Computed properties of GeCu3O4 (Pc)

GeCu3O4 was derived from SnCu3O4 (I-42m; itself a constructed crystal) by rearranging the Cu and Sn atoms into a pattern of space group Pc, then replacing Sn by Ge.

We optimised the atoms and lattice with plane-wave PBEsol in VASP, keeping the symmetry. We then ran r2SCAN (VASP) on the result. For comparison we relaxed it with the machine-learned potential SevenNet-0.

Computing times, on virtual CPUs of a shared Intel Xeon server
Method | k-points | One run
PBEsol (VASP) | 6×6×5 | not given
r2SCAN (VASP) | 6×6×5 | not given
HSE06 (VASP) | 4×3×3 | not given
SevenNet-0 | n/a | under 1 s on 1 CPU
PBEsol+DMFT (w2dynamics) | 8×6×6 | 16 min on 16 CPUs
One run is the wall time to compute the 16-atom cell from scratch, at fixed geometry with those k-points, plus any analysis of its bands, orbitals and charges, which differs between methods. DMFT's k-points and times are for primitive cells, which can have fewer atoms, and one run covers its bands and all the iterations of its loop.

PBEsol often misses the gap of magnetic compounds like this one. The spins were started parallel, and another order may lie lower.

The crystal is monoclinic (Pc). Its primitive cell in POSCAR format:
GeCu3O4
1.0
-2.3065 2.3065 4.2724
2.2874 -2.2874 4.2408
4.8129 4.8129 0
O Cu Ge
8 6 2
Direct
0.8833 0.416 0.9738
0.3419 0.9008 0.5332
0.4013 0.3217 0.2367
0.8647 0.8329 0.7002
0.4013 0.8217 0.0133
0.8647 0.3329 0.5498
0.8833 0.916 0.2762
0.3419 0.4008 0.7168
0.0738 0.063 0.0358
0.4461 0.5346 0.4461
0.0738 0.563 0.2142
0.4461 0.0346 0.8039
0.4901 0.9417 0.2634
0.4901 0.4417 0.9866
0.9994 0.4908 0.7439
0.9994 0.9908 0.5061

Property | PBEsol | SevenNet-0 | r2SCAN
Formation energy (eV/atom) | −0.827 | −0.827 | n/a
Spin moment per atom (μB) | 0.12 | n/a | 0.13
Volume per atom (Å³) | 11.76 | 12.38 | n/a
Bulk modulus (GPa) | n/a | 65 | n/a

It has no band gap in PBEsol, and the states at the Fermi level are mainly Cu d. Dynamical mean-field theory (PBEsol+DMFT in w2dynamics; U = 9.4 eV and J = 0.98 eV on Cu d; a static U of 8 eV on O p) describes the paramagnet at 600 K. Such results depend on U and J, and some true Mott insulators stay metals. The paramagnet is a Fermi liquid. It has a mass enhancement of 1.0 and no large unscreened d moment.

At 0 K, SevenNet-0 finds no imaginary vibration in a supercell of 64 atoms.